Relaxed structures from a DFT study of these cases:
- solid Ga(C10H18N3)H2 (C10H18N3 has SMILES CN(C)Cc1ccc(CN(C)C)[n-]1); molecular crystal, 4 formula units per primitive cell, hypothetical packing copied from the Al analogue
- gaseous Ga(C10H18N3)H2 (C10H18N3 has SMILES CN(C)Cc1ccc(CN(C)C)[n-]1); 4 formula units per primitive cell, hypothetical packing copied from the Al analogue

They can include metastable forms, forms that only their symmetry keeps from distorting, and reference structures, such as a clean host or a free molecule. Many lattices were held, and may come from another functional.

The crystal (Ga(C10H18N3)H2), relaxed in rev-vdW-DF2 with the lattice free:
{"group": "P2_1/c", "cell": {"a": 11.536, "b": 8.86, "c": 12.718, "beta": 107.29}, "sites": [["C", "4e", 0.0196, 0.1716, 0.6446], ["C", "4e", 0.1533, 0.7032, 0.0205], ["C", "4e", 0.1711, 0.7358, 0.3396], ["C", "4e", 0.2743, 0.6315, 0.0736], ["C", "4e", 0.2761, 0.1307, 0.0331], ["C", "4e", 0.3611, 0.1327, 0.8804], ["C", "4e", 0.3713, 0.6574, 0.1676], ["C", "4e", 0.4029, 0.0611, 0.5873], ["C", "4e", 0.4425, 0.1987, 0.5382], ["C", "4e", 0.4536, 0.5335, 0.1767], ["Ga", "4e", 0.1955, 0.0835, 0.3906], ["H", "4e", 0.0455, 0.1385, 0.7319], ["H", "4e", 0.0546, 0.2126, 0.1398], ["H", "4e", 0.0626, 0.0943, 0.5996], ["H", "4e", 0.0785, 0.1722, 0.393], ["H", "4e", 0.0835, 0.6588, 0.056], ["H", "4e", 0.1385, 0.6179, 0.3396], ["H", "4e", 0.1501, 0.7254, 0.7539], ["H", "4e", 0.1553, 0.6727, 0.5328], ["H", "4e", 0.1872, 0.0894, 0.9819], ["H", "4e", 0.2322, 0.0509, 0.2835], ["H", "4e", 0.2623, 0.1991, 0.1006], ["H", "4e", 0.2701, 0.7382, 0.3776], ["H", "4e", 0.2773, 0.0831, 0.8255], ["H", "4e", 0.3344, 0.0327, 0.0686], ["H", "4e", 0.3819, 0.7467, 0.7232], ["H", "4e", 0.4032, 0.204, 0.8313], ["H", "4e", 0.4241, 0.0391, 0.9166], ["H", "4e", 0.459, 0.0186, 0.2609], ["H", "4e", 0.4958, 0.2223, 0.1018], ["H", "4e", 0.4993, 0.167, 0.4854], ["N", "4e", 0.1129, 0.6645, 0.9013], ["N", "4e", 0.2951, 0.0002, 0.5266], ["N", "4e", 0.3324, 0.2241, 0.9658]]}

A free molecule (10 C, 1 Ga, 20 H and 3 N atoms), relaxed in rev-vdW-DF2:
34
pbc="F F F"
H 3.269 -1.94 -1.148
H 2.153 -3.18 1.01
H 2.641 2.847 -1.111
H 2.158 1.766 0.24
H 1.258 3.285 -0.047
H -0.166 3.47 -2.001
H -0.403 2.058 -3.068
H 1.142 2.976 -3.121
H -2.661 -2.828 1.111
H -1.646 -2.249 -0.253
H -3.205 -1.446 0.096
H -3.418 -0.085 2.093
H -1.994 0.205 3.13
H -2.82 -1.391 3.164
H 2.503 0.757 -2.381
H 0.874 0.18 -2.819
H -0.548 -2.603 2.331
H -0.054 -0.954 2.798
H -0.773 1.899 1.143
H -1.97 0.691 -1.073
C 2.373 -1.632 -0.615
C 1.78 -2.29 0.508
C 1.565 -0.537 -0.907
C 0.65 -1.555 0.85
N 0.535 -0.505 -0.014
C 1.781 2.45 -0.533
C 0.332 2.604 -2.461
C -2.329 -1.933 0.548
C -2.513 -0.545 2.517
C 1.502 0.512 -1.972
C -0.372 -1.579 1.943
N 0.847 1.725 -1.408
N -1.636 -0.981 1.428
Ga -0.857 0.81 0.022
